Relaxed structures from a DFT study of interstitial H in amorphous In-Ga-Zn oxide (In:Ga:Zn = 5:1:6)

They can include metastable forms and reference structures, such as a clean host or a free molecule. Learned potentials proposed many of the starting structures, and made any amorphous part.

A periodic cell (Ga6HIn30O90Zn36, charge +1), relaxed in HSE06:
163
Lattice="12.7773 0 0 0 12.7773 0 0 0 12.7773" pbc="T T T"
In 1.965 4.629 0.024
O 1.11 6.532 0.004
O 12.562 4.013 0.143
Zn 5.165 8.641 0.067
O 7.687 0.21 0.284
Zn 4.323 11.994 0.365
In 1.115 8.535 0.535
Zn 9.09 11.59 0.599
O 4.36 4.059 0.828
In 8.47 5.164 0.751
O 7.784 7.049 0.765
O 9.291 9.723 0.781
Zn 5.142 2.315 1.089
O 2.636 12.535 1.338
Zn 11.711 0.016 1.438
O 10.283 1.814 1.384
O 10.511 5.565 1.391
In 2.056 1.815 1.716
O 12.572 10.922 1.662
O 6.852 2.279 1.802
In 11.502 3.362 1.836
In 11.085 9.44 1.799
O 5.551 8.764 1.964
O 5.456 11.972 2.034
Zn 6.967 0.398 2.146
O 2.047 4.156 2.103
O 0.081 1.611 2.269
O 10.037 12.103 2.259
In 6.45 6.917 2.391
O 1.951 8.915 2.36
Ga 3.822 4.709 2.492
O 7.523 5.009 2.616
O 4.47 6.372 2.587
O 12.293 7.623 2.741
Zn 3.739 8.262 2.723
O 3.846 1.833 2.803
Ga 11.19 6.192 3.044
Zn 1.179 10.696 2.983
Zn 5.976 10.313 3.066
Zn 9.793 1.137 3.325
Zn 7.479 3.152 3.325
In 3.755 12.361 3.298
O 12.023 4.575 3.384
O 10.254 9.519 3.728
O 8.019 0.278 3.826
Zn 1.125 4.442 3.772
O 4.105 10.323 3.794
Zn 9.103 11.268 3.808
O 9.344 3.018 3.95
Zn 0.116 0.839 4.073
O 1.67 12.405 4.088
O 3.755 4.192 4.263
Zn 8.355 5.504 4.329
O 9.945 6.592 4.31
O 7.209 7.181 4.31
Zn 8.735 8.424 4.321
O 7.483 10.158 4.261
In 0.928 7.83 4.392
Ga 4.448 2.445 4.583
O 3.108 7.647 4.609
O 4.909 0.526 4.828
O 0.638 9.95 4.751
O 11.159 0.785 4.851
O 0.896 2.645 4.858
O 6.266 2.827 4.908
O 1.338 5.769 5.149
H 0.054 2.959 5.224
In 6.987 0.845 5.497
In 11.37 9.755 5.498
In 3.777 9.337 5.586
In 3.447 5.783 5.699
O 9.624 11.147 5.849
In 9.851 3.256 5.913
O 12.134 7.878 5.892
Zn 10.755 6.541 6.143
In 1.319 11.53 6.085
O 8.329 4.853 6.212
O 3.689 2.371 6.321
Ga 1.905 2.268 6.438
O 5.484 5.641 6.379
In 6.807 7.192 6.408
O 8.55 8.408 6.395
In 7.65 10.366 6.406
O 11.286 4.658 6.477
O 3.241 11.069 6.473
Zn 4.382 12.567 6.529
Zn 6.66 3.835 6.576
Zn 0.352 5.236 6.742
O 5.518 8.846 6.7
In 10.674 12.71 6.743
O 8.127 2.011 6.822
O 6.486 12.057 6.836
O 12.167 11.18 6.93
O 1.386 0.637 7.042
O 2.579 8.241 7.221
O 10.714 1.995 7.429
O 0.973 3.444 7.464
O 3.188 5.056 7.659
Zn 8.853 5.373 8.082
O 10.235 6.771 8.061
Zn 4.461 2.345 8.269
Zn 4.973 5.306 8.329
O 4.342 0.387 8.381
In 4.278 8.538 8.43
O 5.941 3.586 8.461
O 0.716 6.122 8.491
O 7.468 6.768 8.542
O 8.013 10.131 8.485
In 12.23 2.616 8.588
Ga 1.357 7.877 8.568
In 8.93 8.281 8.629
Zn 12.646 10.43 8.748
Zn 5.775 11.864 8.695
In 8.87 1.783 8.785
O 9.785 12.702 8.758
O 1.661 11.036 8.905
In 2.17 0.283 9.036
O 8.922 3.846 9.232
In 2.009 4.368 9.227
Zn 11.742 6.574 9.273
O 12.508 8.502 9.259
O 4.692 10.319 9.341
O 2.923 2.368 9.518
O 4.844 6.852 9.461
O 0.216 1.013 9.686
O 2.577 8.354 9.921
In 9.041 11.097 10.001
O 0.144 3.817 10.099
O 11.301 10.812 10.07
Zn 7.092 3.728 10.186
Zn 6.578 6.885 10.379
O 6.875 11.864 10.392
O 7.601 1.816 10.6
O 9.422 8.951 10.601
In 2.848 10.425 10.591
In 11.438 12.77 10.621
Zn 10.193 4.135 10.749
O 10.736 2.135 10.823
Zn 5.968 10.18 10.822
O 10.883 5.918 10.866
Zn 3.323 6.894 10.881
O 2.944 4.988 11.004
Zn 11.399 9.098 11.005
O 2.641 12.54 11.098
Zn 3.373 1.595 11.289
O 6.612 5.166 11.318
O 6.675 8.538 11.429
Ga 6.654 0.51 11.545
In 0.093 2.349 11.604
O 9.659 12.369 11.628
O 1.423 10.105 12.071
O 4.472 10.374 12.129
O 5.022 1.048 12.265
O 9.034 3.746 12.28
Zn 5.02 5.331 12.319
O 12.55 0.379 12.427
In 9.188 1.684 12.378
Zn 8.407 8.514 12.369
O 2.06 2.465 12.497
In 11.855 6.143 12.633
O 4.189 7.038 12.56
Zn 1.322 11.932 12.681
O 11.801 8.35 12.764

A periodic cell (Ga6HIn30O90Zn36, charge +1), relaxed in r2SCAN:
163
Lattice="12.7773 0 0 0 12.7773 0 0 0 12.7773" pbc="T T T"
O 11.761 8.358 0.004
In 1.906 4.633 0.09
Zn 5.162 8.654 0.071
O 7.636 0.135 0.271
O 12.474 4.043 0.261
Zn 4.274 11.994 0.351
In 8.212 5.157 0.59
In 1.069 8.559 0.588
Zn 9.059 11.569 0.606
O 7.694 7.086 0.742
O 9.226 9.706 0.804
O 4.386 4.063 0.894
Zn 5.126 2.31 1.149
O 10.343 1.58 1.24
O 10.39 5.668 1.397
O 2.616 12.527 1.365
Zn 11.752 12.77 1.476
In 10.958 3.502 1.661
O 12.59 10.887 1.657
In 2.009 1.823 1.805
O 6.894 2.276 1.767
In 11.037 9.473 1.813
O 5.505 8.787 1.965
O 5.415 11.957 2.027
Zn 6.908 0.382 2.112
O 2.04 4.175 2.168
O 0.035 1.538 2.297
O 10.053 11.977 2.297
In 6.391 6.927 2.4
O 1.923 8.954 2.406
Ga 3.82 4.723 2.544
O 7.466 4.986 2.596
O 4.404 6.413 2.637
O 12.306 7.596 2.729
O 3.857 1.831 2.824
Zn 3.705 8.3 2.757
Ga 11.143 6.225 3.028
Zn 1.143 10.716 3.043
Zn 5.95 10.315 3.059
Zn 9.736 1.04 3.158
Zn 7.535 3.129 3.312
O 11.914 4.515 3.34
In 3.727 12.347 3.314
O 9.563 3.052 3.525
O 10.225 9.451 3.745
O 7.994 0.285 3.764
Zn 1.054 4.343 3.807
O 4.105 10.315 3.843
Zn 9.024 11.204 3.788
Zn 0.189 0.894 4.117
O 1.661 12.389 4.141
O 7.435 10.121 4.248
O 3.841 4.202 4.312
Zn 8.321 5.464 4.313
O 9.922 6.537 4.333
O 7.19 7.184 4.294
Zn 8.712 8.382 4.301
In 0.88 7.846 4.42
Ga 4.449 2.433 4.617
O 3.043 7.673 4.631
O 4.908 0.529 4.839
O 0.563 9.971 4.795
O 11.126 1.025 4.895
O 0.729 2.684 4.871
In 11.186 3.191 4.916
O 6.346 2.776 4.961
O 1.261 5.738 5.157
In 6.99 0.738 5.514
In 3.784 9.329 5.648
In 11.29 9.776 5.554
In 3.35 5.815 5.734
O 9.53 11.142 5.788
O 12.089 7.881 5.936
O 8.066 5.127 6.238
Zn 10.693 6.559 6.155
In 1.233 11.55 6.162
O 3.591 2.362 6.311
Ga 1.762 2.317 6.37
O 11.262 4.631 6.385
O 5.35 5.709 6.423
In 6.876 7.094 6.418
O 8.604 8.376 6.406
In 7.557 10.27 6.407
Zn 6.478 4.018 6.458
O 3.171 11.056 6.516
Zn 4.321 12.545 6.511
In 10.339 0.057 6.691
O 5.576 8.81 6.73
O 8.479 1.254 6.846
Zn 0.344 5.214 6.802
O 6.337 11.923 6.795
O 12.023 11.279 6.935
O 1.328 0.681 7.092
H 10.746 3.405 7.243
O 2.636 8.134 7.249
O 10.721 2.453 7.607
O 0.945 3.46 7.561
O 3.158 5.018 7.71
Zn 8.811 5.298 8.046
O 10.228 6.671 8.068
Zn 4.391 2.363 8.206
O 4.33 0.394 8.363
O 5.937 3.567 8.407
Zn 4.929 5.3 8.37
O 0.701 6.104 8.54
In 4.344 8.446 8.48
O 8.072 10.136 8.474
O 7.461 6.745 8.634
Ga 1.353 7.866 8.575
In 8.947 8.239 8.655
Zn 12.574 10.443 8.691
Zn 5.738 11.842 8.669
O 9.991 0.038 8.847
In 8.904 1.838 8.817
In 12.358 2.532 8.803
O 1.604 11.025 8.889
In 2.215 0.268 9.039
O 12.489 8.502 9.229
O 8.832 3.88 9.33
In 2.039 4.365 9.321
Zn 11.728 6.571 9.3
O 4.678 10.289 9.332
O 2.958 2.377 9.566
O 4.844 6.768 9.587
O 0.323 0.956 9.835
O 2.575 8.329 9.934
In 9.065 11.108 9.985
Zn 6.988 3.731 10.143
O 11.285 10.762 10.08
O 0.24 3.815 10.295
O 6.855 11.887 10.349
Zn 6.603 6.85 10.453
O 9.426 8.914 10.624
In 2.828 10.403 10.579
In 11.48 12.719 10.642
O 7.588 1.846 10.674
O 10.755 2.155 10.789
Zn 10.204 4.121 10.792
Zn 5.968 10.197 10.817
O 10.836 5.916 10.87
Zn 3.241 6.916 10.987
Zn 11.409 9.073 11.013
O 3.034 4.968 11.117
O 2.69 12.513 11.122
Zn 3.338 1.608 11.335
O 6.658 8.546 11.414
Ga 6.591 0.495 11.546
O 6.705 5.09 11.487
O 9.662 12.335 11.632
In 0.048 2.331 11.797
O 1.393 10.092 12.06
O 4.471 10.373 12.124
O 4.993 1.063 12.302
In 9.146 1.613 12.315
Zn 4.936 5.288 12.291
Zn 8.393 8.519 12.351
O 12.565 0.318 12.454
O 2.051 2.471 12.576
O 9.349 3.709 12.567
O 4.211 7.035 12.602
In 11.813 6.163 12.651
O 1.098 6.56 12.718
Zn 1.338 11.904 12.712

A periodic cell (Ga6HIn30O90Zn36, charge +1), relaxed in HSE06:
163
Lattice="12.7773 0 0 0 12.7773 0 0 0 12.7773" pbc="T T T"
O 11.775 8.354 0.001
In 1.885 4.625 0.086
Zn 5.168 8.653 0.074
O 7.66 0.155 0.269
O 12.467 4.038 0.259
Zn 4.295 11.987 0.366
In 8.205 5.163 0.603
In 1.078 8.554 0.566
Zn 9.092 11.583 0.601
O 7.696 7.082 0.76
O 9.263 9.717 0.795
O 4.392 4.051 0.9
Zn 5.127 2.299 1.146
O 10.361 1.609 1.222
O 10.403 5.666 1.395
O 2.631 12.526 1.365
Zn 11.767 12.768 1.475
In 10.953 3.517 1.658
O 12.567 10.876 1.673
In 2.017 1.809 1.797
O 6.875 2.264 1.797
In 11.051 9.449 1.815
O 5.498 8.776 1.975
O 5.42 11.957 2.046
Zn 6.922 0.374 2.12
O 2.042 4.177 2.156
O 0.062 1.514 2.303
O 10.045 12.021 2.299
In 6.388 6.927 2.406
O 1.923 8.939 2.376
Ga 3.817 4.716 2.537
O 7.471 4.989 2.602
O 4.413 6.399 2.63
O 3.84 1.821 2.837
O 12.298 7.589 2.751
Zn 3.693 8.276 2.753
Ga 11.142 6.217 3.033
Zn 1.148 10.694 3.029
Zn 5.936 10.302 3.076
Zn 9.731 1.058 3.152
Zn 7.531 3.131 3.319
O 11.907 4.506 3.336
In 3.732 12.347 3.321
O 9.572 3.051 3.529
O 10.233 9.462 3.739
O 7.995 0.293 3.786
Zn 1.05 4.332 3.799
Zn 9.037 11.214 3.789
O 4.095 10.319 3.855
Zn 0.201 0.902 4.127
O 1.663 12.375 4.136
O 3.844 4.2 4.302
Zn 8.312 5.494 4.322
O 9.921 6.543 4.329
O 7.181 7.197 4.29
Zn 8.709 8.4 4.315
O 7.443 10.135 4.253
In 0.869 7.832 4.431
Ga 4.443 2.428 4.622
O 3.022 7.662 4.636
O 0.575 9.954 4.787
O 4.901 0.528 4.851
O 11.138 1.039 4.928
O 0.73 2.686 4.882
In 11.187 3.19 4.916
O 6.339 2.769 4.977
O 1.26 5.728 5.154
In 6.986 0.743 5.521
In 11.313 9.783 5.532
In 3.767 9.312 5.64
In 3.34 5.796 5.723
O 9.555 11.139 5.789
O 12.076 7.891 5.923
In 1.24 11.543 6.138
O 8.038 5.149 6.242
Zn 10.695 6.557 6.155
O 3.584 2.386 6.308
Ga 1.761 2.308 6.377
O 11.268 4.628 6.372
O 5.329 5.723 6.416
In 6.848 7.11 6.412
O 8.561 8.385 6.41
In 7.582 10.291 6.401
Zn 6.459 4.033 6.459
O 3.158 11.029 6.509
Zn 4.323 12.505 6.51
In 10.339 0.051 6.69
O 5.539 8.797 6.728
Zn 0.358 5.193 6.809
O 6.349 11.921 6.793
O 8.48 1.236 6.854
O 12.045 11.268 6.916
O 1.364 0.659 7.076
H 10.761 3.424 7.25
O 2.616 8.146 7.261
O 10.723 2.486 7.629
O 0.938 3.435 7.574
O 3.128 5.029 7.706
Zn 8.784 5.321 8.052
O 10.207 6.691 8.065
Zn 4.385 2.348 8.199
O 4.325 0.381 8.352
O 5.916 3.577 8.41
Zn 4.904 5.306 8.357
O 0.69 6.098 8.546
In 4.317 8.456 8.471
O 8.116 10.161 8.455
O 7.449 6.77 8.636
Ga 1.35 7.853 8.589
In 8.926 8.251 8.649
Zn 12.587 10.447 8.689
Zn 5.737 11.839 8.675
O 10.007 0.059 8.837
In 8.914 1.847 8.804
In 12.352 2.531 8.82
O 1.616 11.026 8.912
In 2.212 0.26 9.034
O 12.492 8.504 9.231
O 8.824 3.88 9.321
In 2.038 4.346 9.321
Zn 11.713 6.584 9.287
O 4.68 10.276 9.337
O 2.961 2.367 9.564
O 4.834 6.783 9.565
O 0.313 0.942 9.811
O 2.568 8.328 9.94
In 9.089 11.118 9.971
Zn 6.986 3.726 10.143
O 11.294 10.779 10.077
O 0.26 3.788 10.302
O 6.863 11.884 10.352
Zn 6.581 6.857 10.455
O 9.423 8.928 10.606
In 2.833 10.4 10.58
In 11.485 12.726 10.641
O 7.608 1.84 10.664
O 10.767 2.164 10.807
Zn 10.176 4.13 10.8
Zn 5.965 10.199 10.822
O 10.859 5.908 10.875
Zn 3.258 6.906 10.972
Zn 11.401 9.079 11.005
O 3.006 4.964 11.119
O 2.689 12.512 11.109
Zn 3.336 1.598 11.337
O 6.669 8.552 11.424
Ga 6.615 0.495 11.544
O 6.692 5.091 11.484
O 9.666 12.345 11.613
In 0.041 2.33 11.807
O 1.417 10.093 12.07
O 4.472 10.374 12.124
O 5.01 1.054 12.292
In 9.164 1.619 12.307
Zn 4.926 5.279 12.3
O 12.571 0.321 12.442
Zn 8.396 8.53 12.363
O 2.043 2.467 12.582
O 9.313 3.717 12.567
O 4.222 7.035 12.587
In 11.815 6.164 12.651
O 1.086 6.548 12.75
Zn 1.363 11.92 12.686

A periodic cell (Ga6HIn30O90Zn36, charge -1), relaxed in r2SCAN:
163
Lattice="12.7773 0 0 0 12.7773 0 0 0 12.7773" pbc="T T T"
O 12.567 4.006 0.027
In 1.997 4.557 0.104
O 1.154 6.51 0.067
Zn 5.146 8.662 0.067
O 7.662 0.245 0.3
Zn 4.321 12.043 0.311
In 8.452 5.186 0.605
In 1.114 8.524 0.59
Zn 9.086 11.649 0.673
O 7.919 7.141 0.811
O 9.278 9.785 0.83
O 4.234 4.122 0.859
Zn 4.965 2.327 1.105
O 10.514 5.541 1.329
O 2.678 12.549 1.282
O 9.888 2.254 1.441
Zn 11.825 12.615 1.534
In 11.506 3.429 1.736
O 12.555 10.783 1.67
O 6.706 2.29 1.768
In 11.056 9.326 1.817
O 5.554 8.775 1.944
In 1.929 1.704 2.009
O 5.473 11.916 1.995
Zn 6.892 0.43 2.136
O 12.64 1.589 2.214
O 1.952 4.15 2.197
In 6.436 6.928 2.347
O 10.045 12.321 2.273
O 7.355 5.021 2.39
O 1.965 8.896 2.419
Ga 3.707 4.748 2.587
O 4.42 6.398 2.622
O 12.262 7.609 2.683
O 3.86 1.858 2.797
Zn 3.773 8.311 2.849
Ga 11.159 6.174 3.011
Zn 1.202 10.714 2.973
Zn 9.584 1.411 3.15
Zn 6.035 10.287 3.059
Zn 7.189 3.266 3.269
In 3.802 12.263 3.286
O 11.955 4.558 3.392
O 10.233 9.591 3.735
O 8.021 0.39 3.792
Zn 9.157 11.377 3.829
O 1.797 12.399 3.842
Zn 1.017 4.29 3.936
O 4.214 10.234 3.872
O 8.983 3.485 4.018
Zn 12.366 1.348 4.178
Zn 8.38 5.412 4.207
O 9.894 6.643 4.232
O 7.533 10.194 4.222
O 7.231 7.132 4.264
Zn 8.72 8.439 4.278
H 10.736 1.875 4.356
O 3.739 4.205 4.351
In 0.923 7.826 4.356
O 1.172 2.434 4.537
Ga 4.388 2.425 4.586
O 3.089 7.698 4.692
O 0.664 9.934 4.729
O 4.96 0.491 4.774
O 6.187 2.852 4.943
O 11.979 12.562 5.149
O 1.29 5.773 5.151
In 6.969 0.87 5.499
In 11.407 9.804 5.473
In 3.66 9.44 5.724
In 3.383 5.834 5.782
O 12.099 7.86 5.826
In 1.065 11.785 5.832
In 9.788 3.317 5.903
O 9.517 11.218 5.856
Zn 10.64 6.636 6.101
Ga 1.837 2.26 6.227
O 3.65 2.166 6.327
O 8.2 5.045 6.293
O 5.41 5.686 6.445
In 6.868 7.099 6.373
O 8.55 8.408 6.381
In 7.571 10.34 6.392
O 3.007 11.268 6.393
O 11.123 4.761 6.504
Zn 4.257 12.698 6.492
Zn 6.625 3.869 6.596
Zn 0.202 5.241 6.681
O 5.552 8.862 6.698
O 8.117 2.089 6.789
O 6.469 12.081 6.837
In 10.741 12.533 6.876
O 12.128 10.919 7.133
O 1.192 0.77 7.159
O 10.743 1.885 7.283
O 0.952 3.488 7.274
O 2.665 8.181 7.296
O 3.203 4.978 7.712
Zn 8.906 5.383 8.116
O 10.245 6.843 8.06
In 12.453 2.253 8.342
Zn 4.417 2.357 8.309
O 4.333 0.371 8.399
O 5.946 3.515 8.442
Zn 4.991 5.205 8.398
O 0.709 6.107 8.439
In 4.413 8.418 8.478
O 7.974 10.154 8.503
O 7.49 6.767 8.629
Ga 1.425 7.834 8.641
In 8.913 8.312 8.635
In 8.856 1.784 8.73
Zn 5.76 11.843 8.659
Zn 12.729 10.335 8.847
O 9.794 12.712 8.838
In 2.225 0.179 9.02
O 1.732 10.937 9.007
O 9.063 3.82 9.212
In 1.888 4.329 9.17
Zn 11.752 6.585 9.237
O 4.742 10.268 9.325
O 12.591 8.431 9.401
O 2.841 2.329 9.533
O 4.882 6.727 9.557
O 0.264 0.853 9.773
O 12.752 3.633 9.914
O 2.666 8.272 9.98
In 9.015 11.092 10.044
O 11.293 10.753 10.097
Zn 6.628 6.884 10.431
O 6.854 11.9 10.383
Zn 7.496 3.81 10.528
O 7.642 1.811 10.604
Zn 10.543 4.016 10.618
O 9.398 8.946 10.639
In 2.913 10.346 10.637
In 11.441 12.689 10.728
O 10.932 5.891 10.818
Zn 6.021 10.192 10.813
Zn 3.32 6.752 10.924
O 10.797 2.031 10.983
O 2.768 4.918 10.98
Zn 11.383 9.061 11.028
O 2.72 12.507 11.116
Zn 3.312 1.607 11.324
Ga 6.635 0.541 11.548
O 6.708 5.237 11.514
O 6.673 8.548 11.455
In 0.171 2.268 11.568
O 9.629 12.323 11.679
O 9.006 3.82 12.01
O 1.472 10.086 12.121
O 4.528 10.391 12.13
O 5.005 1.095 12.249
In 9.172 1.718 12.357
Zn 8.424 8.563 12.389
O 12.574 0.295 12.501
Zn 5.128 5.384 12.528
O 2.037 2.375 12.638
In 11.897 6.141 12.591
O 4.212 7.036 12.577
Zn 1.407 11.948 12.645
O 11.789 8.317 12.756

A periodic cell (Ga6HIn30O90Zn36, charge -1), relaxed in HSE06:
163
Lattice="12.7773 0 0 0 12.7773 0 0 0 12.7773" pbc="T T T"
O 12.572 4.003 0.025
In 1.989 4.559 0.096
O 1.148 6.507 0.09
Zn 5.164 8.659 0.07
O 7.68 0.254 0.297
Zn 4.335 12.037 0.321
In 8.475 5.192 0.638
In 1.121 8.518 0.584
Zn 9.111 11.645 0.662
O 7.893 7.123 0.801
O 9.305 9.777 0.826
O 4.239 4.115 0.855
Zn 4.975 2.322 1.102
O 10.524 5.558 1.321
O 2.687 12.557 1.28
O 9.917 2.258 1.439
Zn 11.836 12.618 1.544
In 11.534 3.418 1.728
O 12.548 10.782 1.684
O 6.705 2.284 1.783
In 11.07 9.324 1.826
In 1.946 1.704 1.97
O 5.559 8.761 1.954
O 5.474 11.916 2.013
Zn 6.901 0.426 2.139
O 12.672 1.592 2.213
O 1.963 4.155 2.18
O 10.044 12.33 2.267
O 7.376 5.027 2.407
In 6.442 6.923 2.363
O 1.96 8.877 2.408
Ga 3.712 4.744 2.574
O 4.434 6.387 2.616
O 12.254 7.611 2.701
O 3.848 1.859 2.796
Zn 3.767 8.295 2.852
Ga 11.16 6.171 3.009
Zn 1.206 10.691 2.977
Zn 6.026 10.274 3.077
Zn 9.581 1.427 3.154
Zn 7.191 3.266 3.276
In 3.805 12.258 3.291
O 11.966 4.56 3.36
O 10.243 9.591 3.739
O 8.022 0.396 3.805
Zn 9.169 11.381 3.826
O 1.815 12.369 3.846
Zn 1.022 4.286 3.922
O 4.204 10.227 3.877
O 8.98 3.468 4.043
Zn 12.386 1.358 4.182
Zn 8.384 5.41 4.231
O 9.895 6.638 4.226
O 7.541 10.204 4.231
O 3.743 4.207 4.337
O 7.229 7.136 4.272
Zn 8.722 8.443 4.294
H 10.753 1.896 4.358
In 0.908 7.817 4.369
O 1.174 2.447 4.559
Ga 4.377 2.42 4.581
O 3.067 7.687 4.701
O 0.662 9.922 4.734
O 4.953 0.489 4.775
O 6.175 2.841 4.943
O 1.282 5.767 5.148
O 11.999 12.575 5.161
In 6.961 0.875 5.499
In 11.419 9.807 5.468
In 3.641 9.429 5.718
In 3.373 5.819 5.766
O 12.082 7.867 5.82
In 1.068 11.78 5.824
In 9.778 3.315 5.921
O 9.548 11.226 5.854
Zn 10.637 6.629 6.104
Ga 1.83 2.253 6.24
O 3.639 2.166 6.314
O 8.197 5.028 6.299
O 5.397 5.703 6.425
In 6.828 7.135 6.367
O 8.512 8.419 6.387
In 7.619 10.376 6.387
O 2.994 11.249 6.384
O 11.121 4.757 6.487
Zn 4.239 12.683 6.483
Zn 6.599 3.889 6.577
Zn 0.207 5.223 6.688
O 5.499 8.846 6.703
O 8.133 2.062 6.79
O 6.483 12.079 6.83
In 10.76 12.54 6.875
O 12.127 10.92 7.124
O 1.202 0.758 7.167
O 10.759 1.886 7.285
O 0.949 3.473 7.293
O 2.628 8.212 7.305
O 3.176 4.996 7.699
Zn 8.873 5.389 8.122
O 10.218 6.847 8.063
Zn 4.403 2.344 8.29
O 4.319 0.359 8.386
In 12.455 2.245 8.352
O 5.913 3.52 8.403
Zn 4.969 5.215 8.376
O 0.696 6.104 8.448
In 4.37 8.43 8.473
O 8.017 10.172 8.486
O 7.472 6.784 8.62
Ga 1.408 7.829 8.647
In 8.891 8.312 8.634
In 8.856 1.786 8.725
Zn 5.752 11.837 8.652
Zn 12.725 10.345 8.845
O 9.803 12.728 8.829
In 2.22 0.178 9.026
O 1.728 10.948 9.029
O 9.066 3.814 9.217
In 1.884 4.326 9.168
Zn 11.733 6.594 9.23
O 4.735 10.259 9.329
O 12.577 8.438 9.394
O 2.842 2.327 9.531
O 4.863 6.744 9.531
O 0.254 0.852 9.776
O 12.762 3.614 9.915
O 2.645 8.275 9.983
In 9.039 11.102 10.026
O 11.302 10.775 10.11
Zn 6.598 6.89 10.426
O 6.861 11.899 10.377
O 7.66 1.809 10.604
Zn 7.516 3.805 10.555
Zn 10.536 4.015 10.635
O 9.399 8.957 10.622
In 2.911 10.346 10.64
In 11.443 12.699 10.746
O 10.956 5.884 10.83
Zn 6.011 10.199 10.814
Zn 3.323 6.756 10.916
O 10.806 2.037 11.021
O 2.735 4.93 10.976
Zn 11.378 9.066 11.026
O 2.722 12.507 11.108
Zn 3.322 1.598 11.32
O 6.683 8.559 11.45
Ga 6.656 0.537 11.543
O 6.687 5.234 11.484
In 0.175 2.269 11.565
O 9.626 12.327 11.665
O 8.991 3.823 12.04
O 1.498 10.082 12.139
O 4.526 10.388 12.13
O 5.024 1.085 12.241
In 9.179 1.724 12.37
Zn 8.425 8.563 12.394
O 12.582 0.299 12.501
Zn 5.128 5.378 12.523
O 2.037 2.381 12.624
In 11.905 6.148 12.596
O 4.226 7.036 12.56
Zn 1.42 11.95 12.636
O 11.806 8.32 12.76

A periodic cell (Ga6HIn30O90Zn36, charge -1), relaxed in r2SCAN:
163
Lattice="12.7773 0 0 0 12.7773 0 0 0 12.7773" pbc="T T T"
Zn 5.188 8.664 0.047
In 1.997 4.639 0.064
O 12.571 4.038 0.181
O 7.672 0.111 0.335
Zn 4.249 12 0.347
In 1.104 8.547 0.523
In 8.378 5.19 0.629
Zn 9.115 11.589 0.629
O 7.787 7.111 0.748
O 4.336 4.107 0.841
O 9.28 9.719 0.798
Zn 5.077 2.338 1.12
O 10.219 1.763 1.398
O 10.486 5.602 1.379
O 2.589 12.559 1.355
Zn 11.743 0.013 1.453
O 12.597 10.883 1.595
O 6.838 2.283 1.739
In 11.349 3.412 1.796
In 11.086 9.428 1.791
In 2.014 1.878 1.851
O 5.564 8.795 1.936
O 5.386 11.961 2.025
Zn 6.884 0.391 2.101
O 12.773 1.637 2.239
O 2.03 4.213 2.165
O 1.952 8.965 2.342
O 10.11 12.047 2.293
In 6.443 6.928 2.384
Ga 3.803 4.764 2.528
O 7.454 5.002 2.528
O 4.435 6.441 2.556
O 12.313 7.623 2.71
Zn 3.734 8.317 2.705
O 3.892 1.859 2.794
Ga 11.204 6.191 3.019
Zn 5.977 10.335 3.04
Zn 1.138 10.722 2.985
Zn 9.726 1.135 3.24
Zn 7.41 3.155 3.282
In 3.695 12.352 3.305
O 11.973 4.548 3.396
O 7.994 0.257 3.708
O 10.245 9.487 3.72
O 9.31 3.227 3.825
O 4.117 10.3 3.791
Zn 9.072 11.232 3.773
Zn 1.034 4.279 3.893
Zn 0.129 1.077 4.14
O 1.594 12.402 4.052
Zn 8.453 5.344 4.247
O 7.473 10.12 4.22
O 3.906 4.254 4.288
O 9.95 6.575 4.284
O 7.255 7.128 4.279
Zn 8.752 8.364 4.268
In 0.904 7.833 4.393
O 1.366 2.51 4.612
Ga 4.426 2.457 4.612
O 3.07 7.656 4.581
O 0.585 9.957 4.745
O 4.854 0.528 4.838
O 11.092 1.075 4.827
O 6.301 2.783 4.946
O 1.292 5.752 5.156
In 6.989 0.765 5.439
In 11.318 9.773 5.528
In 3.82 9.307 5.592
In 10.235 3.008 5.675
In 3.38 5.817 5.731
O 9.573 11.152 5.799
O 12.111 7.886 5.909
Zn 10.722 6.553 6.121
In 1.273 11.572 6.062
O 8.152 5.013 6.21
Ga 1.942 2.297 6.329
O 8.659 1.524 6.415
O 3.763 2.473 6.389
O 5.4 5.712 6.404
In 6.945 7.062 6.385
O 8.638 8.384 6.379
In 7.581 10.264 6.389
O 3.197 11.038 6.438
Zn 6.485 4.004 6.466
O 11.211 4.668 6.465
Zn 4.372 12.504 6.535
In 10.478 0.019 6.722
Zn 0.293 5.179 6.732
O 5.624 8.809 6.668
O 6.41 11.961 6.743
O 12.097 11.269 6.91
O 1.45 0.669 7.027
O 2.675 8.172 7.208
O 1.013 3.447 7.429
O 10.808 2.009 7.501
O 3.195 5.133 7.724
Zn 8.927 5.26 8.018
O 10.251 6.727 8.052
Zn 4.524 2.333 8.273
O 4.326 0.377 8.362
O 5.97 3.644 8.446
Zn 4.98 5.344 8.376
In 4.382 8.544 8.433
H 6.922 1.069 8.484
O 0.716 6.119 8.464
Ga 1.394 7.866 8.531
O 8.025 10.118 8.484
In 8.618 1.7 8.604
In 12.314 2.599 8.63
O 7.519 6.71 8.588
In 8.957 8.251 8.641
Zn 12.63 10.466 8.699
Zn 5.914 12.048 8.698
O 9.8 12.734 8.832
O 1.655 11.041 8.862
In 2.207 0.298 9.019
O 8.897 3.743 9.198
In 2.054 4.359 9.244
O 12.537 8.52 9.21
Zn 11.765 6.58 9.255
O 4.731 10.385 9.283
O 4.899 6.868 9.53
O 2.995 2.385 9.556
O 0.294 1.004 9.739
O 2.611 8.358 9.889
In 9.038 11.102 10.022
O 0.223 3.822 10.149
O 11.316 10.808 10.06
Zn 7.1 3.724 10.186
Zn 6.651 6.875 10.409
O 6.891 11.887 10.441
In 2.86 10.436 10.548
In 11.421 0.023 10.581
O 9.454 8.939 10.614
Zn 10.23 4.072 10.677
O 10.876 5.884 10.804
Zn 5.967 10.203 10.782
O 7.58 1.918 10.888
O 10.825 2.143 10.895
Zn 3.31 6.915 10.896
O 3.031 4.988 11.037
Zn 11.449 9.112 10.987
O 2.664 12.535 11.109
Zn 3.358 1.606 11.328
O 6.717 5.159 11.42
O 6.692 8.567 11.401
Ga 6.63 0.517 11.63
In 0.116 2.337 11.675
O 9.677 12.361 11.662
O 1.41 10.103 12.019
O 4.469 10.379 12.108
O 4.979 1.034 12.324
Zn 5.018 5.334 12.297
Zn 8.425 8.54 12.347
O 12.546 0.343 12.433
In 9.17 1.689 12.364
O 9.285 3.783 12.364
O 2.079 2.467 12.57
In 11.846 6.113 12.592
O 4.221 7.059 12.55
O 1.126 6.547 12.697
O 11.789 8.332 12.732
Zn 1.305 11.915 12.69
